Relaxed surfaces of Y2Ga3GeCd (P21/m)

Miller indices refer to the conventional cell with roughly a = 4.1 Å, b = 4.2 Å, c = 16.8 Å, beta = 97.0°. A slab's termination, or an adsorbate's site, needn't be the most stable one. Unless it was free, the lattice is the bulk crystal's, which may come from another functional.

A (001) slab (4 Cd, 12 Ga, 4 Ge and 8 Y atoms), relaxed in RPBE with the first 16 atoms held:
28
Lattice="6.033 0 0 0.0821 6.0324 0 0 0 30.5028" pbc="T T F"
Ga 3.807 0.728 11.209
Ga 0.831 3.744 11.209
Y 1.021 0.494 12.535
Y 4.079 3.51 12.535
Ga 4.109 0.421 13.664
Ga 1.134 3.437 13.664
Ga 5.485 2.085 14.926
Ga 2.509 5.101 14.926
Y 2.54 2.012 16.055
Y 5.597 5.028 16.055
Ga 5.787 1.778 17.381
Ga 2.812 4.794 17.381
Ga 3.802 0.733 18.48
Ga 0.826 3.749 18.48
Y 1.034 0.48 19.861
Y 4.092 3.496 19.861
Ge 5.58 1.988 7.512
Ge 2.606 5.003 7.511
Y 2.557 1.995 8.523
Y 5.615 5.011 8.523
Ga 5.619 1.949 9.972
Ga 2.644 4.965 9.971
Ge 4.143 0.468 20.969
Ge 1.104 3.403 20.968
Cd 2.382 5.244 22.82
Cd 3.074 2.239 23.009
Cd 5.383 4.531 22.974
Cd 0.057 1.5 23.148

A (001) slab (4 Cd, 12 Ga, 4 Ge and 8 Y atoms), relaxed in RPBE with the first 20 atoms held:
28
Lattice="6.033 0 0 0.0821 6.0324 0 0 0 30.5028" pbc="T T F"
Ge 5.58 1.988 6.262
Ge 2.606 5.003 6.261
Y 2.557 1.995 7.273
Y 5.615 5.011 7.273
Ga 5.619 1.949 8.722
Ga 2.644 4.965 8.721
Ga 3.807 0.728 9.959
Ga 0.831 3.744 9.959
Y 1.021 0.494 11.285
Y 4.079 3.51 11.285
Ga 4.109 0.421 12.414
Ga 1.134 3.437 12.414
Ga 5.485 2.085 13.676
Ga 2.509 5.101 13.676
Y 2.54 2.012 14.805
Y 5.597 5.028 14.805
Ga 5.787 1.778 16.131
Ga 2.812 4.794 16.131
Ga 3.802 0.733 17.23
Ga 0.826 3.749 17.23
Y 1.001 0.514 18.662
Y 4.042 3.551 18.68
Ge 4.09 0.513 19.728
Ge 1.052 3.459 19.728
Cd 2.347 5.275 21.623
Cd 2.99 2.266 21.785
Cd 5.35 4.602 21.77
Cd 6.009 1.57 21.905

A (001) slab with O added as an adsorbate (4 Cd, 12 Ga, 4 Ge, 1 O and 8 Y atoms), relaxed in RPBE with the first 22 atoms held:
29
Lattice="6.033 0 0 0.0821 6.0324 0 0 0 30.5028" pbc="T T F"
Cd 0.057 1.5 6.105
Cd 3.074 2.239 6.244
Cd 5.383 4.531 6.279
Cd 2.382 5.244 6.432
Ge 4.143 0.468 8.284
Ge 1.104 3.403 8.285
Y 1.034 0.48 9.392
Y 4.092 3.496 9.392
Ga 3.802 0.733 10.773
Ga 0.826 3.749 10.773
Ga 5.787 1.778 11.872
Ga 2.812 4.794 11.872
Y 2.54 2.012 13.198
Y 5.597 5.028 13.198
Ga 5.485 2.085 14.326
Ga 2.509 5.101 14.326
Ga 4.109 0.421 15.589
Ga 1.134 3.437 15.589
Y 1.021 0.494 16.717
Y 4.079 3.51 16.717
Ga 3.807 0.728 18.043
Ga 0.831 3.744 18.043
Ga 5.644 1.983 19.243
Ga 2.599 4.951 19.253
Y 5.473 5.253 20.732
Y 2.833 1.827 20.815
Ge 5.98 2.379 21.666
Ge 2.457 4.812 21.781
O 3.816 0.213 21.881

A (001) slab with O added as an adsorbate (4 Cd, 12 Ga, 4 Ge, 1 O and 8 Y atoms), relaxed in RPBE with the first 22 atoms held:
29
Lattice="6.033 0 0 0.0821 6.0324 0 0 0 30.5028" pbc="T T F"
Cd 0.057 1.5 6.105
Cd 3.074 2.239 6.244
Cd 5.383 4.531 6.279
Cd 2.382 5.244 6.432
Ge 4.143 0.468 8.284
Ge 1.104 3.403 8.285
Y 1.034 0.48 9.392
Y 4.092 3.496 9.392
Ga 3.802 0.733 10.773
Ga 0.826 3.749 10.773
Ga 5.787 1.778 11.872
Ga 2.812 4.794 11.872
Y 2.54 2.012 13.198
Y 5.597 5.028 13.198
Ga 5.485 2.085 14.326
Ga 2.509 5.101 14.326
Ga 4.109 0.421 15.589
Ga 1.134 3.437 15.589
Y 1.021 0.494 16.717
Y 4.079 3.51 16.717
Ga 3.807 0.728 18.043
Ga 0.831 3.744 18.043
Ga 5.707 1.859 19.298
Ga 2.415 5.196 19.299
Y 2.789 2.239 20.754
Y 5.353 4.77 20.751
Ge 5.961 1.583 21.743
O 3.733 3.849 21.831
Ge 2.263 5.333 21.853

A (001) slab (4 Cd, 12 Ga, 4 Ge and 8 Y atoms), relaxed in RPBE with the first 22 atoms held:
28
Lattice="6.033 0 0 0.0821 6.0324 0 0 0 30.5028" pbc="T T F"
Cd 0.057 1.5 6.105
Cd 3.074 2.239 6.244
Cd 5.383 4.531 6.279
Cd 2.382 5.244 6.432
Ge 4.143 0.468 8.284
Ge 1.104 3.403 8.285
Y 1.034 0.48 9.392
Y 4.092 3.496 9.392
Ga 3.802 0.733 10.773
Ga 0.826 3.749 10.773
Ga 5.787 1.778 11.872
Ga 2.812 4.794 11.872
Y 2.54 2.012 13.198
Y 5.597 5.028 13.198
Ga 5.485 2.085 14.326
Ga 2.509 5.101 14.326
Ga 4.109 0.421 15.589
Ga 1.134 3.437 15.589
Y 1.021 0.494 16.717
Y 4.079 3.51 16.717
Ga 3.807 0.728 18.043
Ga 0.831 3.744 18.043
Ga 5.621 1.943 19.279
Ga 2.65 4.954 19.279
Y 2.547 1.999 20.698
Y 5.601 5.022 20.694
Ge 5.592 2.003 21.742
Ge 2.602 4.999 21.742
